Relaxed point defects in YO4Au2Ca2Cl (P-3m1)

Each is one defect in a periodic cell, named by the atoms that it adds and removes. Nearby atoms may have rearranged, and its site needn't be the most stable one. Unless it was free, the lattice is the bulk crystal's, which may come from another functional.

Ca in place of one O atom (Au14Ca15Cl7O27Y7, charge -5, atomic moments summing to 0.4 μB), loosely relaxed in r2SCAN:
70
Lattice="7.3372 6.3542 0 -1.8343 9.5313 0 0 0 15.3171" pbc="T T T"
Y 1.861 3.337 0.14
Y 3.813 6.526 0.203
Y 5.585 9.636 0.163
Y 0.074 6.573 0.251
O 0.097 8.75 0.603
O 3.707 8.679 0.669
O 5.727 5.334 0.824
O 1.971 11.848 0.827
O 0.093 2.195 0.874
O 1.957 5.417 1.05
O 5.433 11.77 0.971
Au 2.152 9.075 2.901
Au 2.076 11.935 2.868
Au 5.448 11.632 3.029
Ca 4.06 14.545 3.013
Au 2.022 5.34 3.1
Au 4.303 7.365 3.088
Au -0.184 7.493 3.113
Au 6.806 8.614 3.432
Ca 0.028 10.361 4.417
O 1.792 11.722 4.919
O 5.503 11.598 5.104
O 5.609 5.105 5.204
O 1.909 5.255 5.153
Ca 3.627 10.411 5.174
Ca 0.036 4.179 5.457
Ca 1.822 7.476 5.584
O -0.03 8.645 5.626
O 3.774 8.345 5.658
Ca 3.718 4.175 5.788
Ca 5.56 7.251 5.782
Ca 5.625 13.709 5.899
Cl 1.859 3.121 7.743
Cl 5.742 9.504 7.744
Cl 0.126 6.202 7.776
Cl 1.926 9.537 7.826
Cl 3.74 12.616 7.795
Cl 3.731 6.173 7.871
Cl 7.277 6.328 7.889
Ca 0.108 8.437 9.62
Ca 3.714 8.416 9.609
Ca 1.91 11.568 9.671
Ca 5.609 11.571 9.701
Ca 0.053 2.076 9.761
Ca 1.906 5.216 9.792
Ca 5.579 5.233 9.834
O 0.063 10.531 10.301
O 3.768 10.516 10.273
O 5.635 13.693 10.286
O 3.735 4.131 10.38
O 1.906 7.359 10.356
O 5.528 7.388 10.353
O 0.072 4.18 10.455
Au 3.8 10.638 12.276
Au 0.094 10.719 12.297
Au 5.664 13.724 12.3
Au 3.709 4.282 12.39
Au 1.906 7.373 12.381
Au 5.534 7.474 12.363
Au 0.077 4.334 12.476
O 5.576 7.544 14.347
O 3.822 10.774 14.251
O 0.124 10.921 14.263
O 5.653 13.798 14.285
O 3.691 4.437 14.375
O 1.917 7.388 14.377
O 0.079 4.462 14.477
Y 3.753 12.865 15.131
Y 0.134 0.179 15.219
Y 1.936 9.651 15.192

Ca in place of one Cl atom (Au14Ca15Cl6O28Y7, charge +1), loosely relaxed in r2SCAN:
70
Lattice="7.3372 6.3542 0 -1.8343 9.5313 0 0 0 15.3171" pbc="T T T"
Y 1.853 9.564 0.042
Y 3.672 6.381 0.065
Y 1.824 3.212 0.16
O 5.534 5.301 0.849
O 5.489 11.667 0.825
O -0.066 2.116 0.902
O -0.018 8.483 0.872
O 1.801 5.361 0.958
O 3.691 8.526 0.965
O 1.887 11.666 0.975
Au 5.299 5.407 2.842
Au 5.468 11.501 2.827
Au -0.083 2.11 2.912
Au 0.11 8.49 2.888
Au 1.831 5.309 2.966
Au 3.696 8.482 2.991
Au 1.889 11.659 2.992
Ca 5.385 13.776 4.72
O 5.445 11.564 4.843
O -0.07 2.1 4.911
O 5.317 5.372 4.851
O 0.025 8.435 4.927
O 1.823 5.256 4.964
O 3.695 8.457 5.01
O 1.865 11.657 5.005
Ca -0.043 4.207 5.512
Ca -0.042 10.604 5.455
Ca 1.862 7.371 5.582
Ca 3.641 4.232 5.673
Ca 3.664 10.565 5.652
Ca 5.532 7.376 5.757
Cl 1.832 3.146 7.601
Cl 0.088 6.101 7.588
Cl 3.638 6.319 7.703
Cl 1.598 9.425 7.71
Cl 5.457 9.626 7.65
Cl 3.81 12.849 7.66
Ca -1.198 8.321 8.008
Ca -0.017 2.147 9.586
Ca 3.663 8.521 9.558
Ca 1.804 11.693 9.556
Ca 1.807 5.272 9.676
Ca 5.48 11.676 9.781
Ca 5.378 5.417 10.038
O 5.649 13.977 10.152
O 3.596 10.622 10.286
O 3.597 4.19 10.39
O -0.036 4.25 10.353
O 2.021 7.333 10.427
O 5.473 7.578 10.361
O -0.005 10.771 10.426
Ca 0.267 8.621 10.856
Au 5.416 13.767 12.239
Au 3.606 10.616 12.301
Au 0.008 4.236 12.365
Au 3.589 4.207 12.407
Au 2.134 7.248 12.448
Au 5.465 7.54 12.365
Au -0.025 10.936 12.456
O 5.478 13.769 14.241
O 3.624 10.596 14.316
O 0.05 4.236 14.38
O 3.604 4.25 14.419
O 1.888 7.425 14.424
O 5.47 7.431 14.368
O 0.019 10.693 14.446
Y 5.492 9.548 15.244
Y -0.008 0.041 15.258
Y 0.006 6.359 15.264
Y 3.638 12.717 15.25

Ca in place of one Cl atom (Au14Ca15Cl6O28Y7, charge +3), relaxed in r2SCAN:
70
Lattice="7.3372 6.3542 0 -1.8343 9.5313 0 0 0 15.3171" pbc="T T T"
Y 0.011 6.341 0.002
Y 3.639 6.365 0.114
Y 1.813 3.185 0.16
O 5.512 5.279 0.939
O 0.008 8.495 0.858
O 3.63 8.526 0.918
O 1.864 11.601 0.909
O 5.472 11.661 0.855
O -0.049 2.102 0.961
O 1.793 5.334 1.053
Au 5.532 11.332 2.832
Au 5.45 5.356 2.944
Au 3.551 8.527 2.925
Au 0.079 8.569 2.861
Au 1.984 11.679 2.911
Au 0.034 2.093 2.965
Au 1.844 5.333 3.069
Ca 5.536 13.558 4.638
O -0.038 8.508 4.899
O 3.518 8.509 4.944
O 5.57 11.359 4.854
O 2.058 11.748 4.918
O 0.087 2.071 4.989
O 5.607 5.331 5.002
O 1.881 5.317 5.096
Ca 5.441 7.52 5.224
Ca 0.196 10.656 5.305
Ca 3.756 4.279 5.628
Ca 1.744 7.444 5.618
Ca 0.076 4.169 5.658
Ca 3.724 10.554 5.709
Cl 1.827 3.053 7.625
Cl 1.722 9.463 7.65
Cl 3.687 12.623 7.643
Cl -0.184 6.631 7.696
Cl 5.68 9.471 7.672
Cl 4.231 6.235 7.778
Ca 5.081 14.837 8.13
Ca 1.835 5.278 9.428
Ca 3.8 8.517 9.521
Ca 1.767 11.549 9.623
Ca 5.392 11.763 9.801
Ca 0.097 2.375 10.036
O 5.29 14.087 10.177
O -0.062 10.454 10.3
O 3.626 10.57 10.286
O 3.321 4.03 10.45
O -0.013 4.573 10.382
O 2.231 7.22 10.362
O 5.614 7.567 10.381
Ca 0.259 8.286 10.442
Ca 5.008 5.448 10.754
Au -0.045 10.61 12.345
Au 3.646 10.577 12.296
Au 5.414 13.869 12.268
Au 0.017 4.429 12.401
Au 2.149 7.215 12.391
Au 5.57 7.673 12.421
Au 3.3 4.016 12.486
O 5.492 13.773 14.249
O 3.666 10.597 14.302
O -0.033 10.662 14.348
O 0.045 4.233 14.401
O 1.865 7.353 14.366
O 5.47 7.433 14.403
O 3.578 4.243 14.46
Y 1.837 9.542 15.208
Y 7.326 6.383 15.297
Y 5.484 9.549 15.286
Y 3.631 12.694 15.257

Ca in place of one Cl atom (Au14Ca15Cl6O28Y7, charge -1), loosely relaxed in r2SCAN:
70
Lattice="7.3372 6.3542 0 -1.8343 9.5313 0 0 0 15.3171" pbc="T T T"
Y 1.884 3.339 0.034
Y 3.726 6.447 0.089
Y 0.015 6.541 0.08
O 0.107 8.686 0.77
O 0.021 2.229 0.853
O 5.559 5.366 0.929
O 3.725 8.617 0.926
O 5.511 11.69 0.898
O 1.938 11.778 0.854
O 1.891 5.394 1.01
Au -0.143 2.168 2.844
Au 5.449 5.31 2.935
Au 3.558 8.55 2.941
Au 5.534 11.541 2.905
Au 1.96 11.746 2.86
Au 1.871 5.294 3.032
Au 0.362 7.882 3.07
Ca -0.034 10.397 4.727
O -0.123 2.013 4.852
O 5.549 11.494 4.927
O 1.85 11.622 4.872
O 5.441 5.238 4.956
O 3.483 8.452 4.959
O 1.839 5.254 5.06
Ca 5.577 13.727 5.131
Ca 5.345 7.384 5.468
Ca 0.03 4.088 5.606
Ca 1.602 7.438 5.618
Ca 3.664 10.571 5.574
Ca 3.638 4.155 5.664
O -0.403 8.777 6.134
Cl 1.746 2.738 7.634
Cl 0.06 6.078 7.576
Cl 5.613 9.31 7.646
Cl 3.609 12.673 7.594
Cl 3.708 6.281 7.682
Cl 2.231 9.512 7.694
Ca -0.293 8.989 8.255
O 5.691 14.201 9.478
Ca 5.43 11.899 9.62
Ca 1.72 5.387 9.662
Ca 1.805 11.565 9.726
Ca 5.391 5.188 9.798
Ca 3.604 8.417 9.798
Ca -0.069 2.253 9.939
O 3.728 10.556 10.245
O 3.418 4.163 10.295
O 5.489 7.345 10.313
O -0.097 10.428 10.286
O -0.134 4.415 10.357
O 1.616 7.496 10.398
Ca -0.464 8.249 11.273
Au 4.475 13.33 12.169
Au 3.464 4.291 12.33
Au 5.492 7.372 12.337
Au 3.759 10.542 12.265
Au 0.019 10.834 12.304
Au -0.037 4.402 12.373
Au 1.99 7.377 12.401
O 5.515 7.464 14.344
O 3.739 10.655 14.281
O 0.068 10.827 14.291
O 0.071 4.394 14.378
O 3.661 4.393 14.352
O 1.967 7.453 14.397
O 5.613 13.873 14.442
Y 5.552 9.624 15.215
Y 3.775 12.828 15.169
Y -1.738 9.57 15.284
Y 1.888 9.644 15.278

Ca in place of one Cl atom (Au14Ca15Cl6O28Y7, charge +2, atomic moments summing to 0.2 μB), loosely relaxed in r2SCAN:
70
Lattice="7.3372 6.3542 0 -1.8343 9.5313 0 0 0 15.3171" pbc="T T T"
Y 1.85 9.565 0.035
Y 3.67 6.383 0.072
Y 1.824 3.212 0.161
O 5.48 11.661 0.807
O -0.079 2.124 0.911
O 5.528 5.299 0.869
O -0.018 8.486 0.906
O 3.697 8.539 0.947
O 1.803 5.358 0.969
O 1.893 11.666 0.972
Au 5.479 11.447 2.801
Au -0.092 2.092 2.92
Au 5.323 5.414 2.864
Au 0.062 8.493 2.921
Au 1.838 5.311 2.974
Au 3.656 8.505 2.969
Au 1.926 11.676 2.986
Ca 5.366 13.686 4.69
O 5.472 11.488 4.82
O -0.06 2.063 4.928
O 5.364 5.366 4.882
O 1.83 5.261 4.975
O -0.055 8.431 4.971
O 3.625 8.472 4.99
O 1.913 11.688 5.005
Ca 0.011 10.618 5.367
Ca -0.014 4.178 5.515
Ca 1.81 7.373 5.573
Ca 3.651 4.256 5.68
Ca 5.467 7.413 5.665
Ca 3.681 10.564 5.65
Cl 1.817 3.099 7.593
Cl 0.053 6.117 7.576
Cl 3.686 6.33 7.696
Cl 5.461 9.599 7.651
Cl 3.898 12.956 7.652
Cl 1.485 9.383 7.752
Ca -1.185 8.387 8.057
Ca 1.811 5.281 9.641
Ca 3.687 8.51 9.566
Ca 1.775 11.677 9.572
Ca -0.02 2.201 9.665
Ca 5.469 11.707 9.806
Ca 5.351 5.373 10.08
O 5.691 14.039 10.146
O 5.495 7.533 10.337
O 3.59 10.624 10.258
O 3.562 4.17 10.389
O -0.037 4.301 10.357
O 2.066 7.31 10.435
O -0.034 10.733 10.414
Ca 0.349 8.616 10.928
Au 5.459 13.816 12.229
Au 5.478 7.514 12.35
Au 3.584 10.611 12.278
Au 3.558 4.202 12.409
Au 0.028 4.263 12.37
Au 2.187 7.207 12.463
Au -0.071 10.935 12.452
O 5.482 13.783 14.22
O 3.61 10.599 14.291
O 0.063 4.243 14.38
O 3.601 4.255 14.418
O 1.882 7.419 14.431
O 5.474 7.422 14.351
O 0.007 10.693 14.441
Y 5.49 9.553 15.208
Y 3.637 12.72 15.233
Y 0.009 6.359 15.281
Y 7.325 6.399 15.277

Ca in place of one Au atom (Au13Ca15Cl7O28Y7, charge +1), relaxed in r2SCAN:
70
Lattice="7.3372 6.3542 0 -1.8343 9.5313 0 0 0 15.3171" pbc="T T T"
Y 3.678 6.349 0.038
Y 1.847 9.543 0.037
Y 3.676 12.707 0.044
Y 0.005 6.355 0.052
O -0.018 2.112 0.771
O -0.052 8.536 0.935
O 3.775 8.505 0.944
O 5.519 11.56 0.942
O 1.825 5.234 0.953
O 5.575 5.353 0.955
O 1.788 11.668 0.958
Ca 6.938 8.346 2.903
Au -0.037 8.578 2.944
Au 1.788 5.242 2.963
Au 5.576 5.387 2.965
Au 3.796 8.481 2.953
Au 5.547 11.528 2.951
Au 1.759 11.647 2.966
O -0.036 2.108 5.026
O 1.8 5.284 4.971
O 5.534 5.35 4.975
O 3.738 8.442 4.962
O 0.007 8.527 4.952
O 1.806 11.647 4.974
O 5.532 11.608 4.96
Ca 3.675 4.254 5.576
Ca 1.84 7.421 5.574
Ca 3.663 10.58 5.593
Ca 5.529 13.758 5.579
Ca 0.007 4.215 5.748
Ca -0.02 10.616 5.726
Ca 5.513 7.407 5.848
Cl 3.674 12.717 7.618
Cl 1.86 3.199 7.691
Cl 3.625 6.339 7.676
Cl 0.011 6.387 7.659
Cl -1.807 9.495 7.706
Cl 1.853 9.509 7.656
Cl 5.478 9.557 7.708
Ca 0.004 2.122 9.743
Ca 5.504 5.28 9.705
Ca 1.844 11.663 9.689
Ca 5.494 11.662 9.702
Ca 1.849 5.309 9.762
Ca 0.005 8.459 9.763
Ca 3.649 8.486 9.757
O -0.006 4.252 10.311
O 5.495 7.403 10.293
O 0.019 10.595 10.311
O 3.679 4.23 10.37
O 1.837 7.415 10.422
O 3.665 10.61 10.351
O 5.496 13.764 10.364
Au 0.003 4.289 12.316
Au 5.468 7.379 12.296
Au 0.055 10.587 12.315
Au 3.705 4.242 12.382
Au 1.839 7.418 12.437
Au 3.64 10.632 12.359
Au 5.494 13.73 12.373
O 0.022 4.325 14.324
O 5.434 7.362 14.303
O 0.087 10.567 14.324
O 3.724 4.253 14.404
O 3.623 10.636 14.377
O 5.501 13.703 14.392
O 1.844 7.419 14.463
Y -1.819 9.541 15.1
Y 5.516 9.533 15.068
Y 1.831 3.171 15.186

Y in place of one O atom (Au14Ca14Cl7O27Y8, charge +1), loosely relaxed in r2SCAN:
70
Lattice="7.3372 6.3542 0 -1.8343 9.5313 0 0 0 15.3171" pbc="T T T"
Y -0.036 6.204 0.015
Y 5.493 9.368 0.044
Y 1.774 3.001 0.204
Y 3.646 12.576 0.167
O 5.553 5.506 0.85
O -0.125 8.407 0.868
O 1.804 5.198 0.978
O 3.649 8.273 0.978
O 1.745 11.42 1.045
O 5.601 11.421 1.025
O -0.211 1.685 1.079
Y 6.203 6.521 2.676
Au -0.077 8.57 2.877
Au 1.81 5.354 2.987
Au 3.705 8.426 2.977
Au 3.829 13.259 3.032
Au 5.861 11.413 3.057
Au 1.644 11.538 3.053
Au 0.077 2.655 3.685
O 5.754 5.93 4.764
O 0.038 8.647 4.897
O 1.945 5.517 4.999
O 3.712 8.667 4.977
O 1.777 11.816 5.061
O 5.739 11.754 5.083
Ca 3.894 4.52 5.296
Ca 3.741 10.841 5.511
Ca 5.517 13.962 5.509
Ca 0.003 10.734 5.621
Ca 1.867 7.625 5.651
Ca 0.193 4.513 5.865
Ca 5.497 7.745 5.882
Cl 0.065 0.176 7.639
Cl 3.692 6.463 7.644
Cl 3.706 12.92 7.571
Cl 1.882 3.299 7.707
Cl 0.046 6.581 7.728
Cl 1.893 9.698 7.65
Cl 5.553 9.787 7.72
Ca 0.049 2.246 9.749
Ca 5.502 5.389 9.722
Ca 3.663 8.614 9.719
Ca 1.891 11.772 9.708
Ca 1.874 5.389 9.83
Ca 0.021 8.594 9.78
Ca 5.535 11.767 9.793
O 5.516 7.533 10.213
O 0.062 10.723 10.343
O 0.023 4.35 10.434
O 1.861 7.529 10.374
O 3.696 10.715 10.421
O 5.508 13.893 10.382
O 3.71 4.32 10.462
Au 5.452 7.48 12.217
Au 0.053 10.666 12.349
Au 0.016 4.179 12.446
Au 1.822 7.435 12.381
Au 3.669 10.623 12.444
Au 5.452 13.701 12.382
Au 3.679 4.163 12.481
O 5.389 7.393 14.209
O 1.771 7.308 14.389
O 0.022 10.572 14.359
O 5.418 13.53 14.392
O 0.02 4.02 14.463
O 3.631 4.013 14.511
O 3.648 10.517 14.475
Y 5.448 15.789 14.877
Y 3.631 6.213 15.181
Y 1.79 9.415 15.296

Y in place of one O atom (Au14Ca14Cl7O27Y8, charge +3), loosely relaxed in r2SCAN:
70
Lattice="7.3372 6.3542 0 -1.8343 9.5313 0 0 0 15.3171" pbc="T T T"
Y 0.359 6.469 0.064
Y 2.073 9.742 0.137
Y 4.002 12.874 0.125
O 2.27 5.434 0.821
O 0.232 8.604 0.917
O 5.817 11.773 0.938
O 2.104 11.92 0.919
O 5.856 5.66 1.128
O 4.25 8.525 1.155
Au 0.932 2.661 1.985
Y 6.037 7.622 2.587
Au 1.898 5.271 2.823
Au -0.033 8.474 2.911
Au 5.462 11.65 2.926
Au 1.81 11.747 2.916
Au 5.412 4.988 3.062
Au 3.435 8.509 3.059
O 6.765 8.124 4.528
O 1.544 5.119 4.805
O -0.29 8.34 4.893
O 1.521 11.532 4.891
O 5.215 11.498 4.911
O 5.2 5.078 5.047
O 3.306 8.335 5.035
Ca -0.302 3.962 5.362
Ca -0.377 10.477 5.427
Ca 1.488 7.224 5.639
Ca 3.334 4.08 5.692
Ca 3.36 10.492 5.673
Ca 5.269 13.594 5.688
Ca 5.14 7.225 5.846
Cl 1.527 3.032 7.545
Cl 7.154 6.264 7.631
Cl 5.31 9.434 7.636
Cl -0.201 6.209 7.657
Cl 3.391 6.22 7.727
Cl 1.61 9.432 7.668
Cl 3.462 12.604 7.672
Ca -0.117 2.058 9.7
Ca 5.398 5.256 9.71
Ca -0.096 8.413 9.735
Ca 1.717 11.581 9.681
Ca 5.373 11.595 9.724
Ca 1.7 5.253 9.794
Ca 3.552 8.426 9.795
O -0.138 4.16 10.391
O 3.558 4.169 10.355
O -0.118 10.542 10.39
O 3.539 10.55 10.426
O 5.386 13.718 10.367
O 1.721 7.364 10.477
O 5.403 7.361 10.458
Au 3.867 4.303 12.32
Au 0.065 4.239 12.375
Au 5.674 7.503 12.441
Au 0.094 10.635 12.372
Au 3.695 10.661 12.42
Au 5.566 13.768 12.359
Au 1.926 7.512 12.467
O 4.208 4.474 14.314
O 0.324 4.361 14.387
O 0.332 10.745 14.395
O 5.804 13.803 14.377
O 5.94 7.643 14.476
O 2.164 7.684 14.481
O 3.86 10.783 14.451
Y 2.336 3.438 14.918
Y -1.441 9.533 14.995
Y 3.993 6.565 15.146
Y 5.739 9.832 15.062

Y in place of one O atom (Au14Ca14Cl7O27Y8, charge +5), loosely relaxed in r2SCAN:
70
Lattice="7.3372 6.3542 0 -1.8343 9.5313 0 0 0 15.3171" pbc="T T T"
Y 0.164 6.354 0.25
Y 1.876 9.657 0.16
Y 3.787 12.832 0.195
O 2.157 5.353 0.838
O -0.055 8.586 0.898
O 5.545 11.524 0.894
O 5.698 5.657 0.989
O 3.951 8.553 0.973
O 1.901 11.831 1.01
Y 5.845 7.761 1.934
Au 1.918 5.204 2.852
Au -0.092 8.562 2.926
Au 5.288 11.591 2.895
Au 5.48 5.159 2.989
Au 3.394 8.581 2.985
Au 1.95 11.662 3.002
Au 1.222 2.129 3.171
O 6.634 8.441 3.898
O 1.696 5.124 4.842
O -0.132 8.42 4.925
O 5.312 11.594 4.888
O 5.344 5.166 4.961
O 3.422 8.42 4.962
O 1.767 11.536 4.988
Ca -0.195 4.061 5.301
Ca 1.651 7.233 5.613
Ca 5.306 7.323 5.577
Ca 3.518 4.141 5.727
Ca 5.388 13.683 5.674
Ca 3.591 10.51 5.785
Ca 0.055 10.387 5.855
Cl 1.649 3.09 7.569
Cl -0.093 6.258 7.616
Cl 7.217 6.34 7.632
Cl 5.498 9.408 7.581
Cl 3.605 6.324 7.673
Cl 1.803 9.393 7.737
Cl 3.591 12.675 7.676
Ca 1.785 11.628 9.63
Ca 1.775 5.286 9.676
Ca 5.465 11.611 9.66
Ca -0.04 2.089 9.768
Ca 5.465 5.297 9.784
Ca -0.027 8.424 9.773
Ca 3.655 8.412 9.895
O 3.603 4.206 10.331
O -0.038 4.21 10.416
O -0.025 10.571 10.403
O 3.617 10.579 10.357
O 5.453 13.718 10.378
O 1.796 7.359 10.482
O 5.517 7.387 10.703
Au 3.755 4.254 12.311
Au 3.525 10.744 12.336
Au 0.12 4.26 12.398
Au 0.073 10.665 12.388
Au 5.541 13.62 12.363
Au 1.829 7.444 12.477
Au 5.753 7.559 12.668
O 3.997 4.375 14.325
O 0.201 4.321 14.45
O 0.144 10.711 14.437
O 3.461 10.874 14.363
O 5.656 13.513 14.388
O 1.862 7.573 14.509
Y 5.435 9.972 14.601
Y -1.551 9.308 14.721
O 6.018 7.784 14.766
Y 2.174 3.366 14.996
Y 3.723 6.491 15.015

Y in place of one O atom (Au14Ca14Cl7O27Y8, charge -1), relaxed in r2SCAN:
70
Lattice="7.3372 6.3542 0 -1.8343 9.5313 0 0 0 15.3171" pbc="T T T"
Y 0.165 6.313 0.019
Y 1.73 9.626 0.07
Y 3.809 12.675 0.106
Y 5.601 9.497 0.169
O 5.7 5.272 0.631
O 2.055 5.313 0.832
O -0.082 8.412 0.836
O 1.866 11.752 0.825
O 5.696 11.637 0.942
O 4.687 7.902 1.388
Au 0.566 2.275 2.155
Au 2.653 9.039 2.748
Au 1.901 5.299 2.852
Au -0.181 8.452 2.884
Au 1.61 11.757 2.893
Au 3.673 13.733 2.928
Au 5.604 11.583 2.971
Y 5.33 7.483 3.468
O 1.78 5.32 4.875
O 6.895 8.374 4.852
O -0.143 8.467 4.927
O 5.404 5.833 5.042
O 3.9 8.345 4.989
O 5.468 11.616 5.006
O 1.568 11.705 4.961
Ca 3.522 10.578 5.225
Ca -0.051 4.166 5.447
Ca 3.711 4.347 5.383
Ca 1.815 7.479 5.388
Ca -0.285 10.629 5.376
Ca 5.282 13.839 5.381
Ca 5.424 7.535 6.397
Cl 1.726 3.18 7.604
Cl 1.878 9.534 7.618
Cl 3.616 12.785 7.569
Cl -0.006 6.379 7.676
Cl -1.728 9.521 7.733
Cl 3.475 6.335 7.796
Cl 5.467 9.756 7.837
Ca 1.844 11.66 9.575
Ca 0.036 2.166 9.72
Ca 5.465 5.313 9.67
Ca 0.039 8.485 9.674
Ca 1.77 5.331 9.77
Ca 3.628 8.548 9.809
Ca 5.47 11.703 9.765
O 5.502 7.451 10.246
O 3.629 4.223 10.256
O 0.046 10.613 10.327
O 5.494 13.843 10.275
O -0.051 4.263 10.422
O 1.824 7.444 10.47
O 3.625 10.667 10.492
Au 3.73 4.222 12.261
Au 5.631 7.501 12.262
Au 0.033 10.637 12.336
Au 5.577 13.723 12.272
Au 0.009 4.181 12.429
Au 1.931 7.515 12.486
Au 3.684 10.517 12.518
O 3.865 4.242 14.253
O 5.715 7.557 14.262
O 5.683 13.571 14.256
O 0.078 4.135 14.445
O 0.001 10.657 14.361
O 2.043 7.54 14.504
O 3.747 10.386 14.557
Y -1.783 9.332 15.022
Y 2.065 3.287 15.102
Y 3.939 6.38 15.289

Y in place of one O atom (Au14Ca14Cl7O27Y8, charge -3), loosely relaxed in r2SCAN:
70
Lattice="7.3372 6.3542 0 -1.8343 9.5313 0 0 0 15.3171" pbc="T T T"
Y 1.847 3.133 0.119
Y -0.011 6.345 0.143
Y 1.937 9.487 0.052
Y 5.563 9.547 0.081
Y 3.752 12.747 0.065
O 5.567 5.434 0.629
O 3.795 8.335 0.669
O 0.041 2.049 0.871
O 1.926 5.33 0.94
O -0.016 8.547 0.92
O 5.515 11.707 0.89
O 1.833 11.605 1.005
Au 4.724 4.56 2.76
Au 1.932 5.416 2.965
Au 0.023 8.675 2.951
Au 2.806 8.986 2.962
Au 5.506 10.179 2.979
Au 1.695 11.614 3.048
Au 0.381 2.087 3.514
Y 5.069 7.333 3.641
Ca 5.316 13.912 4.652
O 1.91 5.401 5.016
O -0.008 8.49 5.014
O 1.858 11.66 5.119
O 5.557 5.857 5.224
O 5.477 11.855 5.206
Ca -0.05 4.436 5.437
O 4.123 8.215 5.387
Ca 3.8 10.517 5.387
Ca 3.806 4.322 5.527
Ca 1.933 7.538 5.519
Ca 0.069 10.561 5.671
Ca 5.517 7.341 6.734
Cl 1.793 3.203 7.621
Cl 2.013 9.537 7.673
Cl 3.702 12.889 7.732
Cl 0.144 6.406 7.783
Cl -1.5 9.549 7.83
Cl 5.658 9.768 7.776
Cl 3.5 6.229 7.903
Ca 1.916 11.709 9.55
Ca 5.562 11.763 9.674
Ca 0.139 2.177 9.782
Ca 0.115 8.504 9.754
Ca 3.722 8.589 9.811
Ca 1.811 5.333 9.858
Ca 5.514 5.257 9.855
O 5.582 7.451 10.104
O 0.156 10.641 10.311
O 3.724 10.722 10.331
O 5.595 13.847 10.344
O 3.644 4.212 10.355
O -0.029 4.273 10.405
O 1.94 7.47 10.379
Au 5.601 7.485 12.143
Au 0.166 10.638 12.331
Au 3.641 4.141 12.366
Au 0.029 4.276 12.421
Au 1.836 7.458 12.382
Au 3.676 10.694 12.358
Au 5.607 13.788 12.354
O 5.613 7.504 14.116
O 0.151 10.616 14.324
O 5.615 13.738 14.336
O 3.641 4.114 14.355
O 0.1 4.274 14.416
O 1.745 7.407 14.361
O 3.658 10.657 14.358
Y 3.75 6.358 15.085
Y 0.047 0.064 15.2

Y in place of one O atom (Au14Ca14Cl7O27Y8, charge +2, atomic moments summing to 0.7 μB), loosely relaxed in r2SCAN:
70
Lattice="7.3372 6.3542 0 -1.8343 9.5313 0 0 0 15.3171" pbc="T T T"
Y 3.818 6.585 0.023
Y 3.772 12.84 0.178
O 1.973 5.47 0.862
O 0.004 8.594 0.864
O 1.832 11.78 0.925
O 5.668 11.763 0.893
O 3.739 8.68 0.96
O 5.757 5.841 1.127
Au 0.141 2.818 2.079
Au 1.822 5.288 2.867
Au -0.087 8.529 2.872
Au 5.694 11.486 2.902
Au 1.638 11.595 2.932
Au 3.713 8.445 2.959
Y 6.305 6.674 3.133
Au 3.745 13.352 3.108
O -0.261 1.677 4.753
O 5.535 5.475 4.84
O 1.755 5.167 4.878
O -0.107 8.389 4.875
O 5.532 11.454 4.928
O 1.654 11.569 4.946
O 3.642 8.331 4.962
Ca -0.022 3.898 5.369
Ca 3.65 4.213 5.519
Ca 3.573 10.519 5.521
Ca 1.734 7.295 5.569
Ca -0.141 10.481 5.646
Ca 5.459 13.617 5.627
Ca 5.373 7.381 6.054
Cl 1.745 3.13 7.586
Cl -0.042 6.314 7.636
Cl 1.8 9.472 7.619
Cl 3.589 12.682 7.57
Cl 3.524 6.237 7.709
Cl 5.453 9.582 7.674
Cl 5.476 15.795 7.723
Ca -0.022 2.118 9.707
Ca -0.021 8.464 9.743
Ca 1.791 11.66 9.665
Ca 5.469 11.658 9.686
Ca 1.784 5.286 9.779
Ca 5.451 5.292 9.761
Ca 3.619 8.513 9.757
O 5.462 7.428 10.337
O 5.462 13.763 10.346
O -0.061 4.224 10.363
O 3.625 4.214 10.414
O 1.811 7.41 10.383
O -0.017 10.597 10.365
O 3.622 10.64 10.373
Au 5.549 7.547 12.339
Au 5.472 13.782 12.346
Au 0.01 4.243 12.363
Au 3.776 4.32 12.416
Au 1.874 7.496 12.386
Au -0.007 10.703 12.366
Au 3.654 10.74 12.379
O 0.103 4.295 14.383
O 3.936 4.461 14.443
O 1.953 7.591 14.397
O 5.633 7.65 14.361
O 0.016 10.799 14.395
O 3.678 10.825 14.41
O 5.519 13.807 14.367
Y -1.766 9.558 14.989
Y 2.068 3.418 15.12
Y 0.124 6.458 15.235
Y 5.489 9.763 15.16
Y 1.853 9.694 15.303
